Relaxed structures: P-62m NaO(10-10) on I-42d CuInS2(110)

3 cells of NaO(10-10) on 2 of CuInS2(110), with [1-213] along [1-10]; the film is strained by +4.4% and +2.5% in the plane and −1.9% along its normal. The learned potential PET-MAD placed the film on the substrate, for up to three pairs of terminations. DFT then relaxed up to 6 Å on each side of the interface, with the rest of the substrate held and the rest of the film rigid, and the same atoms of each slab alone.

The interface (24 Cu, 24 In, 72 Na, 72 O and 48 S atoms), relaxed in r2SCAN+rVV10:
240
Lattice="4.4591 6.3681 0 -9.0945 6.3681 0 0 0 56" pbc="T T F"
S 1.046 3.769 6.622
S -1.272 10.137 6.622
S -1.075 0.843 6.746
S -3.393 7.211 6.746
Cu -0.854 2.984 7.422
In -5.427 5.997 7.355
In 1.35 5.997 7.355
Cu -3.172 9.352 7.422
Cu -4.719 3.312 8.604
Cu 2.058 3.312 8.604
S -2.435 3.916 8.691
S -4.753 10.284 8.691
In -9.027 6.399 8.771
In -2.251 6.399 8.771
S -6.765 7.344 8.912
S 0.012 7.344 8.912
S -5.639 4.064 10.597
S 1.138 4.064 10.597
In -1.183 3.179 10.706
Cu -5.688 6.367 10.706
Cu 1.089 6.367 10.706
In -3.501 9.547 10.706
S -3.504 7.072 10.831
S 3.273 7.072 10.831
S -6.908 7.072 12.543
S -0.131 7.072 12.543
Cu 0 0 12.656
In -4.547 3.184 12.656
In 2.229 3.184 12.656
Cu -2.318 6.368 12.656
S -2.231 4.072 12.769
S -4.549 10.441 12.769
S -1.072 0.888 14.486
S -3.39 7.256 14.486
Cu -1.159 3.184 14.599
In -5.706 6.368 14.599
In 1.071 6.368 14.599
Cu -3.477 9.552 14.599
S 1.028 3.888 14.712
S -1.29 10.256 14.712
S -2.36 3.888 16.43
S -4.678 10.256 16.43
In 0 0 16.543
Cu -4.547 3.184 16.543
Cu 2.23 3.184 16.543
In -2.318 6.368 16.543
S -6.778 7.256 16.656
S -0.001 7.257 16.656
S -5.619 4.072 18.374
S 1.157 4.073 18.374
In -1.159 3.184 18.486
Cu -5.706 6.368 18.486
Cu 1.071 6.368 18.486
In -3.477 9.552 18.486
S -3.519 7.072 18.599
S 3.257 7.072 18.599
S -6.908 7.072 20.317
S -0.131 7.072 20.317
Cu 0 0 20.43
In -4.547 3.184 20.43
In 2.23 3.184 20.43
Cu -2.318 6.368 20.43
S -2.231 4.072 20.543
S -4.549 10.441 20.543
S -1.072 0.888 22.261
S -3.39 7.256 22.261
Cu -1.159 3.184 22.373
In -5.706 6.368 22.373
In 1.071 6.368 22.373
Cu -3.477 9.552 22.373
S 1.028 3.888 22.486
S -1.29 10.256 22.486
S -2.425 3.949 24.111
S -4.645 10.256 24.218
In -9.045 6.359 24.272
In -2.328 6.424 24.339
Cu -6.824 9.535 24.304
Cu -4.594 3.216 24.375
S 0.005 7.278 24.426
S -6.727 7.237 24.461
In -1.172 3.224 26.096
S 1.168 4.011 26.139
Cu 1.051 6.297 26.199
S -5.514 4.054 26.293
S 3.244 7.114 26.291
In -3.417 9.746 26.341
Cu -5.724 6.344 26.351
S -3.523 7.219 26.417
Cu -1.794 6.339 27.525
Cu -8.647 6.33 27.551
S -2.176 4.189 28.092
S 0.229 6.909 28.229
In 2.017 3.046 28.277
S -6.696 7.011 28.33
S -4.81 10.615 28.25
In 0.058 9.382 28.389
Na -3.943 8.189 29.186
O -1.982 9.502 29.224
Na -0.862 1.35 30.039
O 0.677 3.201 30.115
Na -7.255 5.108 30.224
O 2.179 3.357 30.433
Na 1.323 5.443 30.384
Na -0.887 7.564 30.538
O -3.873 2.996 30.556
Na -2.996 5.083 30.591
O -2.423 9.205 30.634
O -2.392 2.908 30.721
Na -7.439 8.01 31.841
O -4.6 12.605 31.887
Na -0.763 3.845 32.044
O -4.525 6.156 32.032
O 2.966 6.246 31.983
Na -5.397 10.399 32.007
Na -5.322 3.877 32.131
O -6.04 6.081 32.105
O -1.575 6.133 32.144
O -0.055 6.147 32.152
Na -3.141 7.938 32.278
Na 1.43 7.968 32.311
Na -3.071 5.16 33.648
Na 1.479 5.154 33.621
Na -3.117 11.591 33.579
O 0.749 2.944 33.707
O -6.81 9.345 33.753
O -3.899 9.41 33.781
O -2.358 9.39 33.837
Na -0.671 0.977 33.906
O -3.822 3.005 33.87
O -2.278 3.032 33.9
Na -5.395 7.315 33.963
Na -0.827 7.31 34.056
Na -5.313 4.133 35.367
Na -0.795 4.133 35.367
Na -5.371 10.501 35.367
O -8.379 6.138 35.548
O -3.861 6.138 35.548
O 0.656 6.138 35.548
O -6.847 6.235 35.542
O -2.329 6.235 35.542
O 2.189 6.235 35.542
Na -7.62 8.377 35.719
Na -3.102 8.377 35.719
Na 1.416 8.377 35.719
Na -0.777 0.662 37.271
O -1.549 2.955 37.274
O -0.025 2.995 37.27
Na -3.058 4.881 37.272
Na 1.46 4.881 37.272
Na -5.354 7.03 37.271
Na -0.836 7.03 37.271
O -6.126 9.323 37.274
O -1.608 9.323 37.274
O -4.602 9.363 37.27
O -0.084 9.363 37.27
Na -3.116 11.249 37.272
Na -7.621 8.377 38.825
Na -3.103 8.377 38.825
Na 1.415 8.377 38.825
O -8.381 6.138 38.996
O -3.863 6.138 38.996
O 0.655 6.138 38.996
O -6.848 6.236 39.001
O -2.33 6.236 39.001
O 2.188 6.236 39.001
Na -5.315 4.135 39.175
Na -0.797 4.135 39.175
Na -5.374 10.503 39.175
Na -0.765 0.949 40.554
Na -5.342 7.317 40.554
Na -0.824 7.317 40.554
O -3.832 2.954 40.735
O 0.686 2.954 40.735
O -2.3 3.051 40.729
O -3.891 9.322 40.735
O -6.876 9.419 40.729
O -2.359 9.419 40.729
Na -3.073 5.193 40.906
Na 1.445 5.193 40.906
Na -3.132 11.561 40.906
Na -5.324 3.846 42.458
Na -0.806 3.846 42.458
O -6.097 6.138 42.461
O -1.579 6.138 42.461
O 2.939 6.139 42.461
O -4.573 6.179 42.457
O -0.055 6.179 42.457
Na -7.605 8.065 42.459
Na -3.087 8.065 42.459
Na 1.431 8.065 42.459
Na -5.383 10.214 42.458
O -4.631 12.547 42.457
Na -3.074 5.194 44.012
Na 1.444 5.194 44.012
Na -3.133 11.562 44.012
O -3.833 2.954 44.183
O 0.684 2.954 44.183
O -2.301 3.052 44.188
O -3.892 9.322 44.183
O -6.877 9.42 44.188
O -2.36 9.42 44.188
Na -0.768 0.951 44.362
Na -5.344 7.319 44.362
Na -0.826 7.319 44.362
Na -5.314 4.133 45.75
Na -0.796 4.133 45.75
Na -5.372 10.501 45.75
O -8.375 6.189 45.886
O -6.836 6.214 45.886
O -3.857 6.189 45.886
O -2.318 6.214 45.886
O 0.66 6.189 45.886
O 2.2 6.214 45.886
Na -7.615 8.364 46.107
Na -3.097 8.364 46.107
Na 1.421 8.364 46.107
Na -3.062 4.857 47.554
Na 1.456 4.857 47.554
Na -3.121 11.225 47.554
Na -0.766 0.672 47.663
Na -5.342 7.04 47.663
Na -0.824 7.04 47.663
O -1.552 2.996 47.759
O -0.018 2.985 47.761
O -6.128 9.364 47.759
O -4.595 9.353 47.761
O -1.61 9.364 47.759
O -0.077 9.353 47.761
O -8.346 6.13 49.224
O -6.834 6.134 49.234
O -3.829 6.13 49.224
O -2.316 6.134 49.234
O 0.689 6.13 49.224
O 2.202 6.134 49.234
Na -7.607 8.204 49.22
Na -3.089 8.204 49.22
Na 1.429 8.204 49.22
Na -5.324 4.531 49.433
Na -0.806 4.531 49.433
Na -5.383 10.899 49.433

The strained slab of P-62m NaO(10-10) alone (72 Na and 72 O atoms), relaxed in r2SCAN+rVV10:
144
Lattice="4.4591 6.3681 0 -9.0945 6.3681 0 0 0 33.6" pbc="T T F"
Na -0.709 1.442 7.22
Na -5.285 7.81 7.221
Na -0.768 7.811 7.22
O -3.736 3.038 7.437
O -2.218 3.037 7.425
O 0.782 3.038 7.437
Na -2.991 5.097 7.447
Na 1.527 5.096 7.447
O -6.795 9.404 7.425
O -3.795 9.406 7.438
O -2.277 9.404 7.425
Na -3.05 11.465 7.447
O -6.03 6.261 8.901
O -4.502 6.254 8.897
O -1.512 6.261 8.9
O 0.016 6.253 8.897
O 3.006 6.261 8.9
O -4.561 12.622 8.897
Na -5.247 3.939 8.988
Na -0.729 3.939 8.988
Na -5.306 10.308 8.987
Na -7.543 8.128 9.098
Na -3.025 8.129 9.098
Na 1.493 8.129 9.098
Na -2.999 5.262 10.547
Na 1.519 5.262 10.547
Na -3.057 11.63 10.547
O -3.755 3.085 10.785
O -2.214 3.105 10.786
O 0.762 3.085 10.785
O -6.791 9.474 10.786
O -3.814 9.454 10.785
O -2.273 9.474 10.786
Na -0.7 1.036 10.899
Na -5.277 7.404 10.9
Na -0.758 7.403 10.9
Na -5.244 4.212 12.303
Na -0.726 4.212 12.303
Na -5.303 10.58 12.303
O -8.311 6.217 12.484
O -3.793 6.217 12.484
O 0.725 6.217 12.484
O -6.778 6.313 12.478
O -2.26 6.313 12.478
O 2.258 6.313 12.478
Na -2.975 2.087 12.655
Na -7.551 8.455 12.655
Na -3.034 8.455 12.655
Na -0.708 0.741 14.207
O -1.481 3.033 14.21
O 0.043 3.074 14.206
Na -2.989 4.959 14.208
Na 1.529 4.959 14.208
Na -5.285 7.109 14.207
Na -0.767 7.109 14.207
O -6.057 9.401 14.21
O -4.533 9.442 14.206
O -1.539 9.401 14.21
O -0.015 9.442 14.206
Na -3.048 11.327 14.208
Na -2.976 2.088 15.761
Na -7.552 8.456 15.761
Na -3.035 8.456 15.761
O -8.312 6.217 15.932
O -3.794 6.217 15.932
O 0.724 6.217 15.932
O -6.779 6.314 15.937
O -2.261 6.314 15.937
O 2.256 6.314 15.937
Na -5.246 4.213 16.111
Na -0.728 4.213 16.111
Na -5.305 10.582 16.111
Na -0.697 1.028 17.491
Na -5.273 7.396 17.491
Na -0.755 7.396 17.491
O -3.763 3.033 17.672
O 0.755 3.033 17.672
O -2.231 3.129 17.666
O -3.822 9.401 17.672
O -6.808 9.497 17.666
O -2.29 9.497 17.666
Na -7.522 5.271 17.843
Na -3.004 5.271 17.843
Na 1.514 5.271 17.843
Na -5.255 3.925 19.394
Na -0.738 3.925 19.394
O -6.028 6.217 19.398
O -1.51 6.217 19.398
O 3.008 6.217 19.398
O -4.504 6.258 19.394
O 0.014 6.258 19.394
Na -7.536 8.143 19.395
Na -3.018 8.143 19.395
Na 1.5 8.143 19.395
Na -5.314 10.293 19.394
O -4.563 12.626 19.394
Na -7.523 5.272 20.948
Na -3.005 5.272 20.948
Na 1.513 5.272 20.948
O -3.765 3.033 21.119
O 0.753 3.033 21.119
O -2.232 3.13 21.124
O -3.823 9.401 21.119
O -6.809 9.498 21.124
O -2.291 9.498 21.124
Na -0.699 1.03 21.298
Na -5.276 7.398 21.298
Na -0.758 7.398 21.298
Na -5.245 4.211 22.686
Na -0.727 4.211 22.686
Na -5.304 10.579 22.686
O -8.307 6.267 22.823
O -6.767 6.293 22.822
O -3.789 6.267 22.823
O -2.249 6.293 22.822
O 0.729 6.267 22.823
O 2.269 6.293 22.822
Na -7.546 8.443 23.043
Na -3.028 8.443 23.043
Na 1.489 8.443 23.043
Na -2.994 4.935 24.49
Na 1.524 4.935 24.49
Na -3.052 11.303 24.49
Na -0.697 0.751 24.599
Na -5.273 7.119 24.599
Na -0.756 7.119 24.599
O -1.483 3.075 24.696
O 0.051 3.063 24.698
O -6.059 9.443 24.696
O -4.526 9.431 24.698
O -1.542 9.443 24.696
O -0.008 9.431 24.698
O -8.278 6.209 26.161
O -6.765 6.213 26.17
O -3.76 6.209 26.161
O -2.247 6.213 26.17
O 0.758 6.209 26.161
O 2.27 6.213 26.17
Na -7.538 8.282 26.156
Na -3.02 8.282 26.156
Na 1.498 8.282 26.156
Na -5.255 4.61 26.369
Na -0.737 4.61 26.369
Na -5.314 10.978 26.369
